Relaxed structures from a DFT study of these cases:
- PCl3 adsorbed on Si(110), with one H on each top Si atom
- the reaction Si-H* + PCl3 → Si-Cl* + PHCl2 on Si(110), with one H on each top Si atom
- the reaction Si-H* + PCl3 → Si-PCl2* + HCl on Si(110), with one H on each top Si atom
- the reaction PCl3 → PCl2* + Cl* (opening one of the surface's Si-Si bonds) on Si(110), with one H on each top Si atom

They can include metastable forms and reference structures, such as a clean host or a free molecule. Learned potentials proposed many of the starting structures, and made any amorphous part.

A slab (Cl3H24PSi60), relaxed in r2SCAN+rVV10 with the first 24 atoms held:
88
Lattice="11.531 0 0 0 10.8715 0 0 0 27.5" pbc="T T F"
H 0 0.874 6
H 3.844 0.874 6
H 7.687 0.874 6
H 1.922 3.203 6
H 5.766 3.203 6
H 9.609 3.203 6
H 0 6.31 6
H 3.844 6.31 6
H 7.687 6.31 6
H 1.922 8.639 6
H 5.766 8.639 6
H 9.609 8.639 6
Si 0 0 7.214
Si 3.844 0 7.214
Si 7.687 0 7.214
Si 1.922 4.077 7.214
Si 5.766 4.077 7.214
Si 9.609 4.077 7.214
Si 0 5.436 7.214
Si 3.844 5.436 7.214
Si 7.687 5.436 7.214
Si 1.922 9.513 7.214
Si 5.766 9.513 7.214
Si 9.609 9.513 7.214
Si 0 1.359 9.129
Si 3.843 1.359 9.13
Si 7.688 1.359 9.128
Si 1.922 2.718 9.13
Si 5.766 2.717 9.127
Si 9.609 2.717 9.129
Si 0 6.795 9.128
Si 3.843 6.796 9.126
Si 7.688 6.795 9.13
Si 1.922 8.154 9.129
Si 5.765 8.154 9.129
Si 9.609 8.154 9.129
Si 7.687 0 11.047
Si 5.765 4.076 11.044
Si 9.609 4.076 11.048
Si 0 5.435 11.045
Si 3.844 5.434 11.04
Si 7.687 5.435 11.049
Si 1.922 9.513 11.049
Si 5.765 9.514 11.048
Si 9.609 9.514 11.048
Si 0.001 0.002 11.05
Si 3.842 0.002 11.051
Si 1.922 4.076 11.05
Si 0.003 1.361 12.972
Si 3.841 1.361 12.973
Si 7.686 1.359 12.966
Si 1.922 2.726 12.978
Si 5.765 2.719 12.963
Si 9.609 2.717 12.968
Si 0 6.795 12.962
Si 3.845 6.79 12.958
Si 7.687 6.794 12.969
Si 1.924 8.151 12.967
Si 5.764 8.152 12.965
Si 9.609 8.153 12.967
Si 1.921 4.097 14.893
Si 5.765 4.083 14.873
Si 9.606 4.084 14.877
Si 3.848 5.432 14.874
Si 7.685 5.427 14.881
Si 11.524 5.432 14.874
Si 1.924 9.514 14.881
Si 5.767 9.519 14.877
Si 9.61 9.52 14.877
Si 0.003 10.86 14.879
Si 3.844 10.86 14.883
Si 7.688 10.863 14.876
H 0.004 0.86 16.095
H 3.844 0.861 16.098
H 7.688 0.863 16.09
H 1.92 3.22 16.104
H 5.772 3.19 16.072
H 9.611 3.212 16.092
H 3.865 6.34 16.058
H 7.681 6.299 16.096
H 11.496 6.324 16.073
H 1.925 8.639 16.094
H 5.774 8.641 16.087
H 9.608 8.647 16.091
Cl 1.762 6.122 18.411
Cl 4.375 4.348 18.56
Cl 4.592 7.503 18.735
P 3.492 5.947 19.509

A slab (Cl3H24PSi60), relaxed in r2SCAN+rVV10 with the first 24 atoms held:
88
Lattice="11.531 0 0 0 10.8715 0 0 0 27.5" pbc="T T F"
H 0 0.874 6
H 3.844 0.874 6
H 7.687 0.874 6
H 1.922 3.203 6
H 5.766 3.203 6
H 9.609 3.203 6
H 0 6.31 6
H 3.844 6.31 6
H 7.687 6.31 6
H 1.922 8.639 6
H 5.766 8.639 6
H 9.609 8.639 6
Si 0 0 7.214
Si 3.844 0 7.214
Si 7.687 0 7.214
Si 1.922 4.077 7.214
Si 5.766 4.077 7.214
Si 9.609 4.077 7.214
Si 0 5.436 7.214
Si 3.844 5.436 7.214
Si 7.687 5.436 7.214
Si 1.922 9.513 7.214
Si 5.766 9.513 7.214
Si 9.609 9.513 7.214
Si 0 1.358 9.128
Si 3.844 1.359 9.129
Si 7.687 1.358 9.128
Si 1.921 2.718 9.129
Si 5.766 2.718 9.129
Si 9.609 2.716 9.125
Si 0 6.796 9.129
Si 3.844 6.795 9.128
Si 7.687 6.796 9.13
Si 1.922 8.153 9.128
Si 5.765 8.153 9.128
Si 9.609 8.154 9.131
Si 3.844 -0.001 11.048
Si 1.921 4.079 11.048
Si 5.766 4.079 11.048
Si 9.609 4.079 11.038
Si 3.843 5.436 11.047
Si 1.922 9.511 11.048
Si 5.765 9.511 11.048
Si 0 10.869 11.046
Si 7.687 10.869 11.046
Si -0.001 5.439 11.051
Si 7.688 5.438 11.051
Si 9.609 9.511 11.054
Si 9.609 2.716 12.95
Si 0.002 1.36 12.962
Si 3.844 1.359 12.967
Si 7.685 1.36 12.962
Si 1.923 2.719 12.966
Si 5.764 2.72 12.967
Si 3.844 6.791 12.968
Si 7.689 6.794 12.976
Si 11.529 6.794 12.976
Si 1.922 8.151 12.968
Si 5.765 8.151 12.967
Si 9.609 8.16 12.983
Si 1.923 4.079 14.883
Si 5.763 4.079 14.883
Si 9.609 4.085 14.852
Si 0.002 5.421 14.886
Si 3.843 5.424 14.88
Si 7.685 5.421 14.886
Si 1.924 9.519 14.876
Si 5.764 9.519 14.876
Si 9.609 9.537 14.894
Si 0.009 10.87 14.875
Si 3.844 10.863 14.879
Si 7.679 10.869 14.875
H 9.609 3.171 16.037
H 0.041 0.883 16.08
H 3.844 0.864 16.093
H 7.647 0.883 16.081
H 1.927 3.2 16.091
H 5.759 3.2 16.092
H 3.843 6.3 16.092
H 7.697 6.291 16.102
H 11.52 6.291 16.102
H 1.919 8.649 16.091
H 5.77 8.647 16.091
H 9.61 8.667 16.11
P 9.607 1.766 18.181
Cl 8.022 2.99 18.667
Cl 11.198 2.981 18.667
Cl 9.603 0.486 19.795

A slab (Cl3H24PSi60), relaxed in r2SCAN+rVV10 with the first 24 atoms held:
88
Lattice="11.531 0 0 0 10.8715 0 0 0 27.5" pbc="T T F"
H 0 0.874 6
H 3.844 0.874 6
H 7.687 0.874 6
H 1.922 3.203 6
H 5.766 3.203 6
H 9.609 3.203 6
H 0 6.31 6
H 3.844 6.31 6
H 7.687 6.31 6
H 1.922 8.639 6
H 5.766 8.639 6
H 9.609 8.639 6
Si 0 0 7.214
Si 3.844 0 7.214
Si 7.687 0 7.214
Si 1.922 4.077 7.214
Si 5.766 4.077 7.214
Si 9.609 4.077 7.214
Si 0 5.436 7.214
Si 3.844 5.436 7.214
Si 7.687 5.436 7.214
Si 1.922 9.513 7.214
Si 5.766 9.513 7.214
Si 9.609 9.513 7.214
Si 0 1.359 9.129
Si 3.844 1.359 9.129
Si 7.688 1.358 9.129
Si 1.922 2.718 9.129
Si 5.766 2.716 9.126
Si 9.609 2.717 9.129
Si 0 6.795 9.129
Si 3.843 6.796 9.127
Si 7.688 6.796 9.128
Si 1.922 8.154 9.129
Si 5.766 8.154 9.129
Si 9.609 8.154 9.129
Si 0 -0.001 11.048
Si 3.844 0 11.05
Si 7.687 0 11.05
Si 1.922 4.077 11.048
Si 5.765 4.079 11.041
Si 9.609 4.077 11.048
Si 0 5.436 11.049
Si 3.843 5.436 11.045
Si 7.688 5.436 11.045
Si 1.922 9.513 11.049
Si 9.609 9.512 11.049
Si 5.766 9.512 11.05
Si 0 1.357 12.968
Si 3.845 1.36 12.97
Si 7.686 1.36 12.97
Si 1.921 2.717 12.967
Si 5.766 2.722 12.958
Si 9.61 2.717 12.967
Si 0 6.794 12.971
Si 3.843 6.794 12.966
Si 7.688 6.793 12.966
Si 1.922 8.154 12.97
Si 5.766 8.153 12.972
Si 9.609 8.154 12.97
Si 1.919 4.079 14.881
Si 5.765 4.092 14.869
Si 9.613 4.078 14.881
Si 0 5.425 14.882
Si 3.836 5.426 14.877
Si 7.696 5.426 14.877
Si 1.923 9.523 14.88
Si 5.766 9.52 14.884
Si 9.608 9.523 14.881
Si 0 10.864 14.88
Si 3.846 10.866 14.883
Si 7.686 10.866 14.883
H 0 0.867 16.092
H 3.846 0.87 16.095
H 7.686 0.871 16.095
H 1.92 3.203 16.092
H 5.764 3.18 16.053
H 9.612 3.202 16.091
H 0 6.298 16.096
H 3.825 6.312 16.082
H 7.707 6.313 16.081
H 1.923 8.649 16.094
H 5.767 8.643 16.096
H 9.607 8.649 16.094
P 5.777 5.101 18.231
Cl 4.194 3.878 18.722
Cl 7.372 3.882 18.689
Cl 5.793 6.373 19.847

A slab (Cl3H24PSi60), relaxed in r2SCAN+rVV10 with the first 24 atoms held:
88
Lattice="11.531 0 0 0 10.8715 0 0 0 27.5" pbc="T T F"
H 0 0.874 6
H 3.844 0.874 6
H 7.687 0.874 6
H 1.922 3.203 6
H 5.766 3.203 6
H 9.609 3.203 6
H 0 6.31 6
H 3.844 6.31 6
H 7.687 6.31 6
H 1.922 8.639 6
H 5.766 8.639 6
H 9.609 8.639 6
Si 0 0 7.214
Si 3.844 0 7.214
Si 7.687 0 7.214
Si 1.922 4.077 7.214
Si 5.766 4.077 7.214
Si 9.609 4.077 7.214
Si 0 5.436 7.214
Si 3.844 5.436 7.214
Si 7.687 5.436 7.214
Si 1.922 9.513 7.214
Si 5.766 9.513 7.214
Si 9.609 9.513 7.214
Si 0 1.359 9.128
Si 3.844 1.36 9.128
Si 7.687 1.359 9.131
Si 1.922 2.718 9.128
Si 5.766 2.718 9.129
Si 9.609 2.718 9.129
Si -0.001 6.795 9.129
Si 3.845 6.795 9.129
Si 7.687 6.796 9.127
Si 1.922 8.153 9.129
Si 5.765 8.154 9.128
Si 9.609 8.154 9.128
Si 0.001 0 11.046
Si 3.843 0.001 11.046
Si 1.922 4.08 11.045
Si 3.845 5.435 11.048
Si 7.687 5.435 11.044
Si 11.529 5.435 11.048
Si 1.922 9.512 11.047
Si 5.765 9.514 11.046
Si 9.609 9.514 11.046
Si 7.687 0.001 11.053
Si 5.767 4.075 11.051
Si 9.607 4.074 11.051
Si 7.687 1.349 12.983
Si 0.003 1.364 12.963
Si 3.84 1.364 12.962
Si 1.921 2.726 12.965
Si 5.767 2.715 12.973
Si 9.607 2.715 12.972
Si 0.001 6.793 12.968
Si 3.842 6.793 12.968
Si 7.687 6.797 12.961
Si 1.921 8.154 12.968
Si 5.763 8.153 12.963
Si 9.611 8.153 12.963
Si 0.006 0.001 14.872
Si 3.838 0.001 14.872
Si 1.922 4.089 14.88
Si 5.761 4.083 14.883
Si 9.613 4.083 14.883
Si -0.001 5.431 14.883
Si 3.843 5.431 14.883
Si 7.687 5.416 14.86
Si 1.922 9.524 14.877
Si 5.751 9.521 14.871
Si 9.624 9.521 14.872
Si 7.688 10.846 14.899
H 7.687 0.848 16.112
H 0 0.871 16.087
H 3.845 0.872 16.087
H 1.922 3.21 16.09
H 5.769 3.213 16.099
H 9.604 3.212 16.098
H 3.845 6.308 16.093
H 7.689 6.307 16.064
H 11.528 6.307 16.094
H 5.698 8.634 16.075
H 9.677 8.635 16.076
H 1.923 8.654 16.093
P 7.674 7.983 18.004
Cl 6.075 6.912 18.742
Cl 9.247 6.904 18.783
Cl 7.661 9.611 19.268

A slab (Cl3H24PSi60), relaxed in r2SCAN+rVV10 with the first 24 atoms held:
88
Lattice="11.531 0 0 0 10.8715 0 0 0 27.5" pbc="T T F"
H 0 0.874 6
H 3.844 0.874 6
H 7.687 0.874 6
H 1.922 3.203 6
H 5.766 3.203 6
H 9.609 3.203 6
H 0 6.31 6
H 3.844 6.31 6
H 7.687 6.31 6
H 1.922 8.639 6
H 5.766 8.639 6
H 9.609 8.639 6
Si 0 0 7.214
Si 3.844 0 7.214
Si 7.687 0 7.214
Si 1.922 4.077 7.214
Si 5.766 4.077 7.214
Si 9.609 4.077 7.214
Si 0 5.436 7.214
Si 3.844 5.436 7.214
Si 7.687 5.436 7.214
Si 1.922 9.513 7.214
Si 5.766 9.513 7.214
Si 9.609 9.513 7.214
Si 0 1.359 9.129
Si 3.844 1.359 9.129
Si 7.688 1.359 9.129
Si 1.922 2.718 9.129
Si 5.766 2.717 9.126
Si 9.609 2.717 9.127
Si 0 6.795 9.129
Si 3.844 6.796 9.128
Si 7.688 6.796 9.128
Si 1.922 8.154 9.128
Si 5.766 8.154 9.129
Si 9.609 8.154 9.129
Si 0 -0.001 11.048
Si 3.844 -0.001 11.049
Si 7.687 0 11.048
Si 1.922 4.078 11.049
Si 5.765 4.079 11.041
Si 9.61 4.078 11.044
Si 0 5.437 11.049
Si 3.843 5.437 11.047
Si 7.688 5.436 11.046
Si 1.922 9.513 11.047
Si 5.766 9.511 11.05
Si 9.608 9.511 11.05
Si 0.001 1.358 12.967
Si 3.844 1.359 12.968
Si 7.687 1.36 12.967
Si 1.922 2.719 12.969
Si 5.765 2.72 12.957
Si 9.611 2.716 12.96
Si 0 6.797 12.969
Si 3.843 6.797 12.966
Si 7.687 6.788 12.971
Si 1.922 8.157 12.968
Si 5.768 8.153 12.972
Si 9.607 8.153 12.972
Si 1.921 4.086 14.881
Si 5.754 4.086 14.867
Si 9.618 4.077 14.873
Si 0 5.429 14.879
Si 3.838 5.434 14.878
Si 7.69 5.413 14.884
Si 1.923 9.524 14.879
Si 5.768 9.522 14.884
Si 9.608 9.523 14.882
Si 0 10.864 14.88
Si 3.846 10.865 14.881
Si 7.687 10.869 14.881
H 0 0.868 16.092
H 3.848 0.868 16.094
H 7.688 0.877 16.091
H 1.923 3.213 16.094
H 5.723 3.178 16.058
H 9.64 3.188 16.076
H 3.842 6.311 16.088
H 7.695 6.306 16.084
H 11.524 6.299 16.095
H 1.923 8.648 16.091
H 5.77 8.647 16.097
H 9.606 8.65 16.095
P 7.422 4.011 18.168
Cl 5.87 5.274 18.658
Cl 6.786 2.266 19.054
Cl 8.858 4.629 19.505

A slab (Cl3H24PSi60), relaxed in r2SCAN+rVV10 with the first 24 atoms held:
88
Lattice="11.531 0 0 0 10.8715 0 0 0 27.5" pbc="T T F"
H 0 0.874 6
H 3.844 0.874 6
H 7.687 0.874 6
H 1.922 3.203 6
H 5.766 3.203 6
H 9.609 3.203 6
H 0 6.31 6
H 3.844 6.31 6
H 7.687 6.31 6
H 1.922 8.639 6
H 5.766 8.639 6
H 9.609 8.639 6
Si 0 0 7.214
Si 3.844 0 7.214
Si 7.687 0 7.214
Si 1.922 4.077 7.214
Si 5.766 4.077 7.214
Si 9.609 4.077 7.214
Si 0 5.436 7.214
Si 3.844 5.436 7.214
Si 7.687 5.436 7.214
Si 1.922 9.513 7.214
Si 5.766 9.513 7.214
Si 9.609 9.513 7.214
Si 0 1.359 9.129
Si 3.843 1.358 9.129
Si 7.688 1.358 9.129
Si 1.922 2.718 9.129
Si 5.766 2.716 9.124
Si 9.609 2.718 9.129
Si 0 6.795 9.128
Si 3.843 6.796 9.129
Si 7.688 6.796 9.13
Si 1.922 8.154 9.128
Si 5.766 8.154 9.131
Si 9.61 8.154 9.128
Si 1.922 4.079 11.048
Si 5.766 4.08 11.035
Si 9.609 4.079 11.048
Si 0 5.437 11.048
Si 1.921 9.511 11.048
Si 9.609 9.51 11.048
Si 0 10.87 11.048
Si 3.843 10.869 11.047
Si 7.688 10.869 11.047
Si 3.844 5.439 11.051
Si 7.687 5.439 11.051
Si 5.765 9.51 11.053
Si 5.765 2.716 12.945
Si 0 1.359 12.967
Si 3.842 1.361 12.962
Si 7.689 1.36 12.962
Si 1.921 2.72 12.966
Si 9.61 2.72 12.966
Si 0 6.793 12.969
Si 3.845 6.794 12.977
Si 7.686 6.794 12.977
Si 1.922 8.152 12.969
Si 5.765 8.158 12.982
Si 9.609 8.152 12.969
Si 5.766 4.083 14.846
Si 3.838 -0.001 14.877
Si 7.694 -0.001 14.877
Si 1.918 4.079 14.882
Si 9.612 4.079 14.882
Si 0 5.426 14.88
Si 3.841 5.419 14.887
Si 7.689 5.419 14.887
Si 1.921 9.521 14.877
Si 5.766 9.535 14.893
Si 9.61 9.521 14.878
Si 0 10.865 14.88
H 5.766 3.159 16.024
H 0 0.866 16.093
H 3.813 0.883 16.084
H 7.718 0.883 16.084
H 1.911 3.199 16.09
H 9.619 3.2 16.091
H 0 6.3 16.093
H 3.856 6.286 16.105
H 7.674 6.286 16.105
H 1.926 8.65 16.092
H 9.606 8.65 16.092
H 5.765 8.665 16.108
P 5.765 1.924 18.216
Cl 4.175 3.17 18.626
Cl 7.352 3.173 18.627
Cl 5.766 0.75 19.908

A slab (Cl2H23PSi60), relaxed in r2SCAN+rVV10 with the first 24 atoms held:
86
Lattice="11.531 0 0 0 10.8715 0 0 0 27.5" pbc="T T F"
H 0 0.874 6
H 3.844 0.874 6
H 7.687 0.874 6
H 1.922 3.203 6
H 5.766 3.203 6
H 9.609 3.203 6
H 0 6.31 6
H 3.844 6.31 6
H 7.687 6.31 6
H 1.922 8.639 6
H 5.766 8.639 6
H 9.609 8.639 6
Si 0 0 7.214
Si 3.844 0 7.214
Si 7.687 0 7.214
Si 1.922 4.077 7.214
Si 5.766 4.077 7.214
Si 9.609 4.077 7.214
Si 0 5.436 7.214
Si 3.844 5.436 7.214
Si 7.687 5.436 7.214
Si 1.922 9.513 7.214
Si 5.766 9.513 7.214
Si 9.609 9.513 7.214
Si 0 1.359 9.128
Si 3.846 1.359 9.129
Si 7.685 1.359 9.129
Si 1.923 2.716 9.125
Si 5.766 2.72 9.136
Si 9.607 2.716 9.125
Si 0 6.798 9.125
Si 3.846 6.794 9.129
Si 7.685 6.794 9.13
Si 1.924 8.154 9.128
Si 5.766 8.155 9.131
Si 9.606 8.154 9.128
Si 3.848 0.003 11.05
Si 7.683 0.004 11.05
Si 1.923 4.078 11.039
Si 9.607 4.078 11.038
Si 0 5.433 11.037
Si 3.847 5.435 11.05
Si 1.926 9.516 11.045
Si 9.605 9.516 11.045
Si 0 10.869 11.046
Si 5.765 4.074 11.065
Si 7.684 5.435 11.05
Si 5.766 9.51 11.056
Si 0 6.798 12.947
Si 0 1.358 12.963
Si 3.84 1.361 12.973
Si 7.691 1.362 12.972
Si 1.919 2.721 12.955
Si 5.765 2.719 13.003
Si 9.613 2.721 12.955
Si 3.846 6.79 12.972
Si 7.685 6.789 12.973
Si 1.923 8.148 12.957
Si 9.608 8.149 12.958
Si 5.765 8.158 12.986
Si 1.904 4.082 14.866
Si 5.766 4.111 14.917
Si 9.629 4.082 14.865
Si 0.001 5.443 14.857
Si 3.825 5.431 14.895
Si 7.707 5.43 14.896
Si 1.912 9.506 14.868
Si 5.765 9.537 14.899
Si 9.618 9.507 14.869
Si 0 10.859 14.873
Si 3.823 10.857 14.877
Si 7.706 10.858 14.876
H 0.001 0.853 16.091
H 3.768 0.864 16.086
H 7.759 0.866 16.085
H 1.851 3.188 16.057
H 9.685 3.185 16.055
H 0 6.313 16.073
H 3.819 6.325 16.089
H 7.713 6.322 16.092
H 1.912 8.634 16.082
H 9.617 8.636 16.084
H 5.766 8.662 16.11
P 5.762 2.748 16.844
Cl 4.181 3.6 17.88
Cl 7.362 3.575 17.872

A slab (Cl3H24PSi60), relaxed in r2SCAN+rVV10 with the first 24 atoms held:
88
Lattice="11.531 0 0 0 10.8715 0 0 0 27.5" pbc="T T F"
H 0 0.874 6
H 3.844 0.874 6
H 7.687 0.874 6
H 1.922 3.203 6
H 5.766 3.203 6
H 9.609 3.203 6
H 0 6.31 6
H 3.844 6.31 6
H 7.687 6.31 6
H 1.922 8.639 6
H 5.766 8.639 6
H 9.609 8.639 6
Si 0 0 7.214
Si 3.844 0 7.214
Si 7.687 0 7.214
Si 1.922 4.077 7.214
Si 5.766 4.077 7.214
Si 9.609 4.077 7.214
Si 0 5.436 7.214
Si 3.844 5.436 7.214
Si 7.687 5.436 7.214
Si 1.922 9.513 7.214
Si 5.766 9.513 7.214
Si 9.609 9.513 7.214
Si 0.009 1.37 9.116
Si 3.849 1.361 9.131
Si 7.678 1.362 9.126
Si 1.931 2.722 9.126
Si 9.605 2.711 9.121
Si 3.85 6.791 9.129
Si 7.681 6.791 9.135
Si 11.526 6.794 9.121
Si 1.922 8.143 9.119
Si 5.764 8.155 9.131
Si 9.605 8.154 9.128
Si 5.768 2.731 9.158
Si 0.013 0.012 11.025
Si 7.671 0.009 11.044
Si 1.932 4.081 11.045
Si 9.604 4.07 11.035
Si 3.855 5.433 11.05
Si 11.527 5.42 11.026
Si 1.917 9.496 11.032
Si 9.613 9.553 11.019
Si 3.827 10.861 11.04
Si 5.768 4.071 11.118
Si 7.693 5.436 11.066
Si 5.756 9.512 11.052
Si 0.017 1.383 12.93
Si 9.595 2.7 12.94
Si 11.516 6.795 12.918
Si 7.744 6.881 12.93
Si 1.925 8.11 12.931
Si 9.658 8.225 12.938
Si 3.817 1.314 12.978
Si 7.677 1.338 12.984
Si 1.927 2.739 12.971
Si 5.742 2.677 13.046
Si 3.87 6.774 12.973
Si 5.777 8.163 12.983
Si 0.051 0.036 14.831
Si 11.455 5.463 14.836
Si 1.889 9.454 14.832
Si 1.814 4.128 14.871
Si 9.601 4.051 14.85
Si 3.736 5.447 14.907
Si 7.892 5.62 14.889
Si 5.774 9.51 14.908
Si 9.676 9.576 14.862
Si 3.805 10.771 14.867
Si 7.71 10.846 14.893
H 6.509 5.084 15.058
Si 5.105 3.564 15.161
H 4.071 2.565 15.551
H 3.696 0.668 16.134
H 0.095 0.897 16.052
H 7.747 0.886 16.075
H 9.609 3.224 16.09
H 1.776 3.278 16.097
H 3.765 6.338 16.101
H 11.442 6.331 16.051
H 1.835 8.595 16.054
H 5.755 8.624 16.108
H 9.805 8.743 16.083
Cl 8.14 6.746 16.61
P 6.459 3.464 17.067
Cl 5.684 1.751 17.937
Cl 5.449 4.907 18.155
